Relaxed structures: 4H SiC(0001)B on R-3m Ba3Nb2O8(0001)

4 cells of SiC(0001)B on 1 of Ba3Nb2O8(0001), with [2-1-10] along [1-210]; the film is strained by −2.3% and −2.3% in the plane and +0.6% along its normal. The learned potential PET-MAD placed the film on the substrate, for up to three pairs of terminations. DFT then relaxed up to 6 Å on each side of the interface, with the rest of the substrate held and the rest of the film rigid, and the same atoms of each slab alone.

The interface (9 Ba, 40 C, 6 Nb, 24 O and 40 Si atoms), relaxed in r2SCAN+rVV10:
119
Lattice="6.0061 0 0 -3.003 5.2014 0 0 0 60.48" pbc="T T F"
Ba 3 5.2 7.72
O 2.592 0.048 8.298
O 4.671 2.223 8.312
O 1.748 2.94 8.322
Nb 3.003 1.732 8.932
O -2.994 5.19 10.155
Ba -0.007 3.478 10.371
O 3.01 1.703 10.779
Nb 0 0 12.001
O 0 1.741 12.616
O -1.495 4.331 12.616
O 1.495 4.331 12.616
Ba 3.003 1.734 13.312
Ba 0 3.468 14.707
O 1.508 0.871 15.403
O 4.498 0.871 15.403
O 3.003 3.46 15.403
Nb 0 0 16.028
O 0 3.468 17.268
Ba 3.003 1.734 17.568
O 0 0 17.868
Nb 0 3.468 19.107
O 3.003 0.007 19.732
O 1.508 2.597 19.732
O 4.498 2.597 19.732
Ba 0 0 20.428
Ba 3.003 1.734 21.823
O 0 1.726 22.52
O -1.508 4.338 22.52
O 1.508 4.338 22.52
Nb -0.003 3.472 23.119
Ba 3.085 5.049 24.82
O -0.1 3.606 24.908
O 2.942 1.884 25.705
O 1.242 0.803 27.217
O 4.702 0.807 27.203
O 2.977 3.82 27.249
Ba -0.019 3.529 27.417
Nb 2.973 1.814 27.575
Si -0.034 0.091 27.979
C 2.977 0.116 29.6
C 1.521 2.644 29.602
C 4.436 2.646 29.601
C -0.028 0.076 29.733
Si -0.025 1.833 30.271
Si -1.505 4.391 30.264
Si 1.452 4.39 30.267
Si 2.979 1.8 30.359
C -0.025 1.81 32.169
C 2.978 1.801 32.218
C -1.522 4.399 32.166
C 1.471 4.399 32.167
Si 1.473 0.932 32.822
Si 4.484 0.932 32.822
Si -0.026 3.537 32.824
Si 2.978 3.539 32.822
C 1.476 0.935 34.711
C 4.479 0.935 34.711
C -0.025 3.536 34.711
C 2.978 3.536 34.711
Si -0.025 1.802 35.357
Si 2.978 1.802 35.357
Si -1.527 4.402 35.357
Si 1.476 4.402 35.357
C -0.026 1.803 37.236
C 2.977 1.803 37.236
C -1.527 4.403 37.236
C 1.476 4.403 37.236
Si -0.026 0.069 37.886
Si 2.977 0.069 37.886
Si -1.527 2.669 37.886
Si 1.476 2.669 37.886
C -0.025 0.069 39.771
C 2.978 0.069 39.771
C -1.527 2.669 39.771
C 1.476 2.669 39.771
Si -0.025 1.802 40.417
Si 2.978 1.802 40.417
Si -1.526 4.403 40.417
Si 1.477 4.403 40.417
C -0.025 1.801 42.295
C 2.978 1.801 42.295
C -1.526 4.402 42.295
C 1.477 4.402 42.295
Si 1.477 0.935 42.947
Si 4.48 0.935 42.947
Si -0.024 3.535 42.947
Si 2.979 3.535 42.947
C 1.476 0.935 44.831
C 4.479 0.935 44.831
C -0.025 3.536 44.831
C 2.978 3.536 44.831
Si -0.025 1.802 45.477
Si 2.978 1.802 45.477
Si -1.527 4.402 45.477
Si 1.476 4.402 45.477
C -0.026 1.803 47.356
C 2.977 1.803 47.356
C -1.527 4.403 47.356
C 1.476 4.403 47.356
Si -0.026 0.069 48.007
Si 2.977 0.069 48.007
Si -1.527 2.669 48.007
Si 1.476 2.669 48.007
C -0.026 0.069 49.895
C 2.976 0.063 49.901
C -1.524 2.672 49.901
C 1.47 2.672 49.901
Si 2.977 1.802 50.47
Si -0.027 1.812 50.559
Si -1.519 4.398 50.559
Si 1.467 4.398 50.558
C -0.026 1.815 52.44
C -1.51 4.389 52.442
C 1.463 4.392 52.439
C 2.976 1.798 52.464
Si 1.439 0.91 52.747
Si 4.514 0.913 52.748
Si 2.978 3.576 52.747

The strained slab of 4H SiC(0001)B alone (40 C and 40 Si atoms), relaxed in r2SCAN+rVV10:
80
Lattice="6.0061 0 0 -3.003 5.2014 0 0 0 38.4" pbc="T T F"
Si 1.482 0.924 7.234
C 0.059 0.103 8.123
C 2.904 0.103 8.123
C 1.482 2.566 8.123
C -1.521 2.658 8.18
Si 1.482 4.391 8.517
Si -0.111 1.843 8.841
Si 3.074 1.843 8.841
Si -1.521 4.286 8.841
C 1.482 4.391 10.543
C -0.012 1.786 10.703
C 2.976 1.786 10.703
C -1.521 4.4 10.703
Si 1.482 0.924 11.326
Si 4.485 0.906 11.297
Si -0.005 3.533 11.297
Si 2.968 3.533 11.297
C 1.482 0.924 13.194
C 4.485 0.924 13.194
C -0.02 3.524 13.194
C 2.983 3.524 13.194
Si -0.02 1.79 13.839
Si 2.983 1.79 13.839
Si -1.522 4.391 13.839
Si 1.482 4.391 13.839
C -0.02 1.791 15.718
C 2.983 1.791 15.718
C -1.522 4.392 15.718
C 1.481 4.392 15.718
Si -0.02 0.057 16.369
Si 2.982 0.057 16.369
Si -1.522 2.658 16.369
Si 1.481 2.658 16.369
C -0.02 0.057 18.254
C 2.983 0.057 18.254
C -1.522 2.658 18.254
C 1.482 2.658 18.254
Si -0.02 1.791 18.899
Si 2.983 1.791 18.899
Si -1.521 4.392 18.899
Si 1.482 4.392 18.899
C -0.019 1.79 20.778
C 2.984 1.79 20.778
C -1.521 4.391 20.778
C 1.482 4.391 20.778
Si 1.482 0.923 21.429
Si 4.485 0.923 21.429
Si -0.019 3.524 21.429
Si 2.984 3.524 21.429
C 1.482 0.924 23.314
C 4.485 0.924 23.314
C -0.02 3.524 23.314
C 2.983 3.524 23.314
Si -0.02 1.79 23.96
Si 2.983 1.79 23.96
Si -1.522 4.391 23.96
Si 1.482 4.391 23.96
C -0.02 1.791 25.839
C 2.983 1.791 25.839
C -1.522 4.392 25.839
C 1.481 4.392 25.839
Si -0.02 0.057 26.489
Si 2.982 0.057 26.489
Si -1.522 2.658 26.489
Si 1.481 2.658 26.489
C -0.021 0.057 28.378
C 2.982 0.052 28.384
C -1.519 2.66 28.384
C 1.475 2.66 28.383
Si -0.022 1.8 29.041
Si 2.982 1.791 28.952
Si -1.514 4.387 29.042
Si 1.473 4.387 29.041
C -0.021 1.803 30.922
C 2.981 1.787 30.946
C -1.505 4.378 30.924
C 1.468 4.381 30.922
Si 1.444 0.899 31.229
Si 4.519 0.901 31.23
Si 2.983 3.565 31.229

The interface (9 Ba, 40 C, 6 Nb, 24 O and 40 Si atoms), relaxed in r2SCAN+rVV10:
119
Lattice="6.0061 0 0 -3.003 5.2014 0 0 0 60.48" pbc="T T F"
Ba 3 5.2 7.73
O 2.592 0.048 8.307
O 4.671 2.223 8.321
O 1.748 2.94 8.331
Nb 3.003 1.732 8.941
O -2.994 5.19 10.164
Ba -0.007 3.478 10.38
O 3.01 1.703 10.788
Nb 0 0 12.01
O 0 1.741 12.625
O -1.495 4.331 12.625
O 1.495 4.331 12.625
Ba 3.003 1.734 13.321
Ba 0 3.468 14.716
O 1.508 0.871 15.412
O 4.498 0.871 15.412
O 3.003 3.46 15.412
Nb 0 0 16.037
O 0 3.468 17.277
Ba 3.003 1.734 17.577
O 0 0 17.877
Nb 0 3.468 19.116
O 3.003 0.007 19.741
O 1.508 2.597 19.741
O 4.498 2.597 19.741
Ba 0 0 20.438
Ba 3.003 1.734 21.832
O 0 1.726 22.529
O -1.508 4.338 22.529
O 1.508 4.338 22.529
Nb 0.002 3.467 23.126
Ba 5.966 0.027 24.824
O 0.042 3.448 24.92
O 3.046 1.736 25.716
O 1.29 0.746 27.226
O 4.763 0.74 27.237
O 3.027 3.749 27.227
Ba 0.019 3.482 27.427
Nb 3.028 1.745 27.584
Si 0.028 0.011 27.988
C 3.025 0.065 29.609
C 1.566 2.591 29.609
C 4.484 2.591 29.609
C 0.024 0.014 29.741
Si 0.022 1.777 30.278
Si -1.453 4.335 30.28
Si 1.499 4.335 30.278
Si 3.025 1.75 30.372
C 3.025 1.75 32.237
C 0.022 1.756 32.182
C -1.472 4.346 32.183
C 1.517 4.346 32.182
Si 0.022 0.015 32.817
Si 3.026 0.011 32.838
Si -1.475 2.618 32.838
Si 1.52 2.619 32.838
C 0.022 0.016 34.716
C 3.025 0.016 34.716
C -1.479 2.616 34.716
C 1.524 2.616 34.716
Si 1.524 0.882 35.367
Si 4.527 0.882 35.367
Si 0.022 3.483 35.367
Si 3.025 3.483 35.367
C 1.524 0.882 37.252
C 4.527 0.882 37.252
C 0.023 3.483 37.252
C 3.026 3.483 37.252
Si 0.023 0.015 37.897
Si 3.026 0.015 37.897
Si -1.478 2.616 37.897
Si 1.524 2.616 37.897
C 0.023 0.014 39.776
C 3.026 0.014 39.776
C -1.478 2.615 39.776
C 1.525 2.615 39.776
Si 0.023 1.748 40.427
Si 3.027 1.748 40.427
Si -1.478 4.349 40.427
Si 1.525 4.349 40.427
C 0.023 1.749 42.312
C 3.026 1.749 42.312
C -1.479 4.349 42.312
C 1.524 4.349 42.312
Si 0.023 0.015 42.958
Si 3.026 0.015 42.958
Si -1.479 2.615 42.958
Si 1.524 2.615 42.958
C 0.022 0.016 44.836
C 3.025 0.016 44.836
C -1.479 2.616 44.836
C 1.524 2.616 44.836
Si 1.524 0.882 45.487
Si 4.527 0.882 45.487
Si 0.022 3.483 45.487
Si 3.025 3.483 45.487
C 1.524 0.882 47.372
C 4.527 0.882 47.372
C 0.023 3.483 47.372
C 3.026 3.483 47.372
Si 0.023 0.015 48.018
Si 3.026 0.015 48.018
Si -1.478 2.616 48.018
Si 1.524 2.616 48.018
C 0.031 0.018 49.913
C 3.019 0.019 49.914
C -1.479 2.615 49.889
C 1.524 2.606 49.913
Si 1.526 4.349 50.469
Si -0.001 1.763 50.571
Si 3.051 1.763 50.573
Si -1.478 4.32 50.575
C 0.005 1.764 52.44
C 3.048 1.763 52.443
C -1.478 4.329 52.443
C 1.525 4.352 52.466
Si 0.066 0.044 52.734
Si 2.982 0.043 52.733
Si 1.525 2.568 52.736

The strained slab of 4H SiC(0001)B alone (40 C and 40 Si atoms), relaxed in r2SCAN+rVV10:
80
Lattice="6.0061 0 0 -3.003 5.2014 0 0 0 38.4" pbc="T T F"
Si 4.525 0.892 7.243
C 3.103 0.071 8.139
C 5.946 0.071 8.138
C 4.525 2.533 8.139
C 1.522 2.626 8.183
Si -1.481 4.36 8.535
Si 0.114 1.813 8.855
Si 2.93 1.813 8.855
Si 1.522 4.251 8.855
C -1.48 4.359 10.56
C 0.017 1.756 10.722
C 3.029 1.756 10.722
C 1.522 4.364 10.722
Si 0.035 0.017 11.304
Si 3.011 0.017 11.304
Si -1.481 2.641 11.304
Si 1.523 2.626 11.34
C 0.021 0.025 13.199
C 3.024 0.025 13.199
C -1.48 2.626 13.199
C 1.523 2.626 13.199
Si 1.523 0.892 13.849
Si 4.526 0.892 13.849
Si 0.021 3.493 13.849
Si 3.024 3.493 13.849
C 1.523 0.892 15.734
C 4.526 0.892 15.734
C 0.022 3.492 15.734
C 3.025 3.492 15.734
Si 0.022 0.025 16.38
Si 3.025 0.025 16.38
Si -1.479 2.625 16.38
Si 1.524 2.625 16.38
C 0.022 0.024 18.258
C 3.026 0.024 18.258
C -1.479 2.624 18.258
C 1.524 2.624 18.258
Si 0.023 1.758 18.91
Si 3.026 1.758 18.91
Si -1.479 4.358 18.91
Si 1.524 4.358 18.91
C 0.022 1.758 20.794
C 3.025 1.758 20.794
C -1.48 4.359 20.794
C 1.523 4.359 20.794
Si 0.022 0.024 21.44
Si 3.025 0.024 21.44
Si -1.48 2.625 21.44
Si 1.523 2.625 21.44
C 0.021 0.025 23.319
C 3.024 0.025 23.319
C -1.48 2.626 23.319
C 1.523 2.626 23.319
Si 1.523 0.892 23.97
Si 4.526 0.892 23.97
Si 0.021 3.493 23.97
Si 3.024 3.493 23.97
C 1.523 0.892 25.855
C 4.526 0.892 25.855
C 0.022 3.492 25.855
C 3.025 3.492 25.855
Si 0.022 0.025 26.5
Si 3.025 0.025 26.5
Si -1.479 2.625 26.5
Si 1.524 2.625 26.5
C 0.031 0.028 28.396
C 3.018 0.028 28.396
C -1.479 2.624 28.372
C 1.524 2.616 28.395
Si 1.525 4.359 28.951
Si -0.002 1.772 29.054
Si 3.05 1.772 29.056
Si -1.478 4.329 29.057
C 0.004 1.773 30.922
C 3.047 1.773 30.926
C -1.479 4.339 30.925
C 1.524 4.361 30.949
Si 0.066 0.053 31.216
Si 2.981 0.052 31.215
Si 1.524 2.577 31.218
